Relaxed surfaces of P3N5 (P21/c)

Miller indices refer to the conventional cell with roughly a = 9.5 Å, b = 4.9 Å, c = 8.3 Å, beta = 110.7°. A slab's termination, or an adsorbate's site, needn't be the most stable one. Unless it was free, the lattice is the bulk crystal's, which may come from another functional.

A (100) slab (40 N and 24 P atoms), relaxed in r2SCAN:
64
Lattice="4.9128 0 0 0 8.2568 0 0 0 29.9552" pbc="T T F"
N 2.525 1.894 6.974
N 4.844 6.023 6.974
P 1.961 3.278 7.316
N 0.418 3.425 7.277
P 0.495 7.406 7.316
N 2.038 7.553 7.277
N 4.484 0.35 7.599
N 2.885 4.479 7.599
P 2.903 0.57 7.725
P 4.467 4.698 7.725
N 2.52 0.734 9.376
N 4.849 4.862 9.376
P 2.805 1.979 10.49
N 4.313 2.384 10.48
N 1.85 3.23 10.452
P 0.331 3.636 10.496
P 4.565 6.107 10.49
N 3.057 6.513 10.48
N 0.606 7.358 10.452
P 2.126 7.764 10.496
N 2.452 0.748 11.652
N 0.005 4.876 11.652
P 2.041 1.188 13.212
N 0.497 1.488 13.23
P 0.416 5.317 13.212
N 1.959 5.617 13.23
N 2.967 2.396 13.642
N 4.402 6.524 13.642
P 4.482 2.432 14.05
P 2.887 6.561 14.05
N 0.132 4.008 14.203
N 2.324 8.136 14.203
N 4.781 2.367 15.752
N 2.588 6.495 15.752
P 0.431 3.943 15.905
P 2.026 8.071 15.905
N 1.946 3.979 16.313
N 0.511 8.108 16.313
N 2.954 0.758 16.725
P 4.497 1.058 16.743
N 4.415 4.887 16.725
P 2.872 5.187 16.743
N 4.908 1.499 18.303
N 2.461 5.627 18.303
P 0.348 0.268 19.465
P 4.582 2.739 19.459
N 3.062 3.145 19.503
N 0.6 3.991 19.475
P 2.108 4.396 19.465
P 2.787 6.868 19.459
N 4.307 7.273 19.503
N 1.856 8.119 19.475
N 0.063 1.513 20.579
N 2.393 5.641 20.579
P 0.446 1.677 22.231
P 2.01 5.805 22.231
N 2.027 1.896 22.357
N 0.429 6.025 22.357
P 2.952 3.097 22.64
P 4.418 7.226 22.64
N 4.495 2.95 22.678
N 2.874 7.079 22.678
N 0.069 0.352 22.981
N 2.388 4.481 22.981

A (10-1) slab (40 N and 24 P atoms), relaxed in r2SCAN:
64
Lattice="4.9128 0 0 0 10.1733 0 0 0 28.0195" pbc="T T F"
N 1.826 5.492 6.879
N 4.263 4.68 7.12
P 0.374 5.813 7.34
N 2.335 2.948 7.73
P 2.771 4.493 7.672
N 0.023 7.204 7.955
N 4.369 1.299 8.349
P 2.859 1.677 8.435
N 1.903 0.539 8.891
P 0.396 0.518 9.349
N 2.655 4.909 9.307
P 0.394 7.559 9.491
N 1.941 7.492 9.844
N 4.865 9.159 9.859
P 2.909 6.339 10.224
N 0.61 3.554 10.456
N 4.405 6.708 10.493
P 2.122 3.957 10.579
N 3.055 2.7 10.835
N 0.107 0.989 10.983
P 4.587 2.583 11.27
N 2.403 5.342 11.52
P 4.565 9.572 11.509
N 3.06 9.512 11.916
N 0.599 8.872 12.535
N 4.754 2.839 12.908
P 2.106 8.768 12.913
P 2.083 5.61 13.13
N 0.539 5.458 13.386
N 2.515 7.195 13.451
P 4.511 4.297 13.81
N 1.912 1.548 14.009
N 3.001 4.667 14.011
P 0.402 1.918 14.209
N 4.374 0.757 14.634
N 2.397 9.194 14.568
P 2.829 0.605 14.889
N 0.159 3.375 15.111
P 2.807 7.621 15.106
N 4.314 7.516 15.485
N 1.853 6.877 16.103
N 2.51 0.872 16.5
P 0.347 6.816 16.51
P 0.326 3.632 16.749
N 4.805 5.226 17.037
N 1.857 3.515 17.184
P 2.79 2.258 17.441
N 0.508 9.68 17.527
N 4.303 2.661 17.563
P 2.004 10.05 17.796
N 0.048 7.229 18.16
N 2.972 8.897 18.176
P 4.519 8.829 18.529
N 2.257 1.306 18.713
P 4.517 5.697 18.671
N 3.01 5.676 19.128
P 2.054 4.538 19.585
N 0.544 4.916 19.671
N 4.89 9.184 20.064
P 2.142 1.722 20.347
N 2.578 3.267 20.29
P 4.539 0.402 20.679
N 0.65 1.535 20.899
N 3.087 0.723 21.141

A (30-2) slab (80 N and 48 P atoms), relaxed in r2SCAN:
128
Lattice="4.9128 0 0 0 25.3622 0 0 0 24.617" pbc="T T F"
N 2.542 4.849 6.641
N 4.827 17.53 6.641
N 0.588 3.212 7.428
N 1.869 15.893 7.428
P 2.105 3.584 7.559
P 0.352 16.265 7.559
N 0.113 0.561 7.7
N 2.343 13.242 7.7
N 3.034 2.335 7.751
P 2.812 5.849 7.834
N 4.371 11.452 7.822
N 4.335 15.016 7.751
P 4.557 18.53 7.834
N 2.998 24.133 7.822
N 1.988 7.275 7.92
N 0.468 19.956 7.92
P 4.568 2.095 8.019
N 4.361 6.289 8.013
P 2.869 11.844 8.023
P 2.802 14.776 8.019
N 3.009 18.97 8.013
P 4.5 24.525 8.023
P 0.469 7.397 8.102
P 1.987 20.078 8.102
N 1.923 10.604 8.185
N 0.533 23.285 8.185
P 0.418 10.494 8.605
P 2.039 23.175 8.605
N 4.879 8.846 8.69
N 2.491 21.528 8.69
N 2.372 4.796 9.038
N 0.085 17.477 9.038
N 4.802 2.058 9.725
N 2.567 14.739 9.725
N 0.075 10.494 10.297
N 2.382 23.175 10.297
P 4.513 8.855 10.405
P 2.856 21.537 10.405
N 1.885 0.416 10.454
N 0.571 13.097 10.454
P 2.109 4.61 10.64
N 3.022 12.195 10.629
P 0.348 17.291 10.64
N 4.347 24.877 10.629
P 0.381 0.792 10.682
N 2.997 8.683 10.698
P 2.075 13.474 10.682
N 4.372 21.364 10.698
N 0.565 4.413 10.949
N 1.892 17.094 10.949
P 4.532 3.174 10.96
P 4.553 11.968 11.009
P 2.837 15.855 10.96
P 2.816 24.649 11.009
N 0.556 7.818 11.085
N 1.901 20.5 11.085
N 3.023 3.48 11.269
N 4.346 16.161 11.269
N 2.539 6.038 11.466
P 2.07 7.667 11.466
N 4.831 18.719 11.466
P 0.386 20.348 11.466
N 0.132 1.88 11.98
N 2.324 14.561 11.98
N 4.781 11.755 12.637
N 2.588 24.436 12.637
P 2.843 5.968 13.151
N 2.374 7.597 13.151
P 4.526 18.649 13.151
N 0.082 20.278 13.151
N 1.889 10.155 13.348
N 0.567 22.836 13.348
N 4.357 5.816 13.532
N 3.012 18.497 13.532
P 0.36 1.667 13.608
P 2.097 14.348 13.608
N 4.348 9.222 13.668
P 0.381 10.461 13.657
N 3.021 21.903 13.668
P 2.075 23.142 13.657
P 2.837 0.161 13.935
N 1.916 4.952 13.919
P 4.532 12.842 13.935
N 0.541 17.633 13.919
N 1.891 1.439 13.988
P 2.804 9.025 13.977
N 0.566 14.121 13.988
P 4.565 21.706 13.977
N 4.342 0.538 14.163
P 0.399 4.779 14.212
N 3.028 13.219 14.163
P 2.057 17.461 14.212
N 4.838 3.141 14.32
N 2.531 15.822 14.32
N 0.11 11.577 14.892
N 2.346 24.258 14.892
N 2.541 8.839 15.579
N 4.828 21.52 15.579
N 0.034 4.788 15.927
N 2.422 17.47 15.927
P 4.495 3.141 16.012
P 2.874 15.822 16.012
N 2.989 3.031 16.432
N 4.38 15.712 16.432
P 4.444 6.238 16.515
P 2.925 18.919 16.515
P 2.044 1.791 16.594
N 0.552 7.346 16.604
P 0.345 11.54 16.598
P 0.413 14.472 16.594
N 1.904 20.027 16.604
P 2.111 24.221 16.598
N 2.925 6.36 16.697
N 4.445 19.041 16.697
N 0.541 2.183 16.795
P 2.101 7.786 16.784
N 1.915 14.864 16.795
P 0.355 20.467 16.784
N 2.57 0.393 16.917
N 1.878 11.3 16.866
N 4.799 13.074 16.917
N 0.578 23.981 16.866
P 2.808 10.051 17.058
P 4.561 22.732 17.058
N 4.325 10.423 17.189
N 3.044 23.104 17.189
N 2.371 8.786 17.976
N 0.086 21.467 17.976
